Relaxed structures from a DFT study of these cases:
- Ag in place of one Si atom in the top plane of the Si-terminated CoSi2(111) surface
- Ag in place of one Si atom 1.5 Å below the Si-terminated CoSi2(111) surface
- Ag in place of one Si atom 4.5 Å below the Si-terminated CoSi2(111) surface
- Ag in place of one Si atom 6.1 Å below the Si-terminated CoSi2(111) surface

They can include metastable forms, forms that only their symmetry keeps from distorting, and reference structures, such as a clean host or a free molecule. Many lattices were held, and may come from another functional. Learned potentials proposed many of the starting structures, and made any amorphous part.

A slab (1 Ag, 16 Co and 31 Si atoms), relaxed in rev-vdW-DF2 with the first 12 atoms held:
48
Lattice="7.5604 0 0 -3.7802 6.5475 0 0 0 24.3" pbc="T T F"
Si 0 2.183 5.5
Si 3.78 2.183 5.5
Si -1.89 5.456 5.5
Si 1.89 5.456 5.5
Co 1.89 1.091 6.272
Co 5.67 1.091 6.272
Co 0 4.365 6.272
Co 3.78 4.365 6.272
Si 0 0 7.043
Si 3.78 0 7.043
Si -1.89 3.274 7.043
Si 1.89 3.274 7.043
Si 1.891 1.091 8.561
Si 5.67 1.091 8.561
Si 0 4.366 8.561
Si 3.78 4.365 8.564
Co 0 0.001 9.369
Co 3.78 0 9.361
Co -1.889 3.273 9.369
Co 1.889 3.273 9.369
Si 0 2.182 10.125
Si 3.78 2.179 10.105
Si -1.887 5.458 10.105
Si 1.888 5.458 10.105
Si -0.001 0.008 11.679
Si 3.78 0 11.666
Si -1.884 3.27 11.679
Si 1.883 3.27 11.679
Co 3.78 2.183 12.424
Co -1.891 5.456 12.424
Co 1.89 5.456 12.424
Co -0.001 2.182 12.453
Si 1.889 1.091 13.202
Si 5.67 1.091 13.202
Si -0.001 4.365 13.202
Si 3.78 4.365 13.203
Si 3.779 2.187 14.738
Si -1.896 5.453 14.738
Si 1.893 5.454 14.738
Si -0.001 2.182 14.769
Co 1.889 1.091 15.495
Co 5.669 1.091 15.496
Co -0.001 4.364 15.496
Co 3.779 4.365 15.484
Si 1.89 3.274 16.187
Si 5.668 3.274 16.187
Si 3.779 6.546 16.187
Ag 3.779 0 16.84

A slab (1 Ag, 16 Co and 31 Si atoms), relaxed in rev-vdW-DF2 with the first 12 atoms held:
48
Lattice="7.5604 0 0 -3.7802 6.5475 0 0 0 24.3" pbc="T T F"
Si 0 2.183 5.5
Si 3.78 2.183 5.5
Si -1.89 5.456 5.5
Si 1.89 5.456 5.5
Co 1.89 1.091 6.272
Co 5.67 1.091 6.272
Co 0 4.365 6.272
Co 3.78 4.365 6.272
Si 0 0 7.043
Si 3.78 0 7.043
Si -1.89 3.274 7.043
Si 1.89 3.274 7.043
Si 1.89 1.081 8.553
Si 5.671 1.091 8.569
Si -0.008 4.37 8.553
Si 3.789 4.37 8.553
Co 1.89 3.274 9.343
Co -1.89 3.301 9.384
Co -3.756 6.534 9.384
Co -0.023 6.534 9.384
Si -0.003 2.18 10.086
Si 3.783 2.181 10.086
Si 1.89 5.46 10.086
Si -1.89 5.456 10.242
Si -1.89 3.3 11.693
Si 1.891 3.273 11.657
Si -3.756 6.533 11.693
Si -0.023 6.533 11.694
Co 0.016 2.191 12.379
Co 3.765 2.191 12.379
Co 1.89 5.437 12.378
Co -1.89 5.455 12.641
Si 5.67 1.09 13.079
Si 1.89 1.114 13.212
Si 0.021 4.352 13.212
Si 3.76 4.352 13.212
Si 0.023 2.194 14.678
Si 3.757 2.195 14.678
Si 1.89 5.428 14.678
Co 5.67 1.09 15.34
Co 1.89 1.099 15.504
Co 0.007 4.359 15.503
Co 3.773 4.36 15.503
Si 3.884 0.059 16.109
Si 7.456 0.059 16.109
Si 5.67 3.152 16.108
Si 1.891 3.273 16.118
Ag -1.891 5.455 16.993

A slab (1 Ag, 16 Co and 31 Si atoms), relaxed in rev-vdW-DF2 with the first 12 atoms held:
48
Lattice="7.5604 0 0 -3.7802 6.5475 0 0 0 24.3" pbc="T T F"
Si 0 2.183 5.5
Si 3.78 2.183 5.5
Si -1.89 5.456 5.5
Si 1.89 5.456 5.5
Co 1.89 1.091 6.272
Co 5.67 1.091 6.272
Co 0 4.365 6.272
Co 3.78 4.365 6.272
Si 0 0 7.043
Si 3.78 0 7.043
Si -1.89 3.274 7.043
Si 1.89 3.274 7.043
Si 1.902 1.098 8.558
Si 5.658 1.098 8.558
Si 0 4.365 8.576
Si 3.78 4.351 8.558
Co 0 0 9.286
Co 3.78 0.012 9.384
Co 1.9 3.267 9.383
Co 5.66 3.267 9.384
Si 0 2.209 10.129
Si 3.78 2.182 10.137
Si -1.867 5.442 10.129
Si 1.867 5.442 10.129
Si -1.885 3.275 11.704
Si 1.885 3.275 11.704
Si 0 6.54 11.704
Ag 3.78 6.545 11.714
Co 3.78 2.181 12.445
Co 0 2.278 12.544
Co -1.805 5.405 12.544
Co 1.805 5.406 12.544
Si 1.917 1.105 13.313
Si 5.643 1.105 13.313
Si 3.78 4.332 13.314
Si 0 4.363 13.35
Si 3.78 2.18 14.806
Si 0 2.183 14.855
Si -1.888 5.452 14.856
Si 1.887 5.452 14.856
Co 1.894 1.092 15.608
Co 5.665 1.092 15.608
Co 0 4.363 15.636
Co 3.78 4.357 15.609
Si 3.78 0.006 16.303
Si 1.896 3.267 16.303
Si 5.663 3.267 16.303
Si 3.78 6.545 16.312

A slab (1 Ag, 16 Co and 31 Si atoms), relaxed in rev-vdW-DF2 with the first 12 atoms held:
48
Lattice="7.5604 0 0 -3.7802 6.5475 0 0 0 24.3" pbc="T T F"
Si 0 2.183 5.5
Si 3.78 2.183 5.5
Si -1.89 5.456 5.5
Si 1.89 5.456 5.5
Co 1.89 1.091 6.272
Co 5.67 1.091 6.272
Co 0 4.365 6.272
Co 3.78 4.365 6.272
Si 0 0 7.043
Si 3.78 0 7.043
Si -1.89 3.274 7.043
Si 1.89 3.274 7.043
Si 1.89 1.091 8.549
Si 5.67 1.122 8.56
Si -0.027 4.35 8.56
Si 3.807 4.35 8.56
Co 0.08 0.046 9.35
Co 1.89 3.181 9.35
Co 3.701 0.046 9.35
Co -1.89 3.274 9.426
Si 0.003 2.181 10.174
Si 3.777 2.181 10.175
Si -1.89 5.46 10.175
Ag 1.89 5.456 10.187
Si -1.89 3.273 11.74
Si 0.022 0.013 11.762
Si 3.758 0.013 11.762
Si 1.89 3.248 11.762
Co -0.018 2.192 12.494
Co 3.797 2.193 12.494
Co -1.891 5.436 12.494
Co 1.89 5.456 12.624
Si 1.89 1.091 13.267
Si 5.67 1.106 13.325
Si -0.013 4.358 13.325
Si 3.792 4.358 13.326
Si -0.01 2.189 14.829
Si 3.79 2.189 14.829
Si -1.891 5.445 14.83
Si 1.89 5.456 14.884
Co 1.89 1.092 15.554
Co 5.67 1.096 15.625
Co -0.005 4.363 15.626
Co 3.784 4.363 15.626
Si 0.012 0.008 16.285
Si 3.767 0.008 16.285
Si 1.889 3.259 16.285
Si 5.67 3.273 16.314
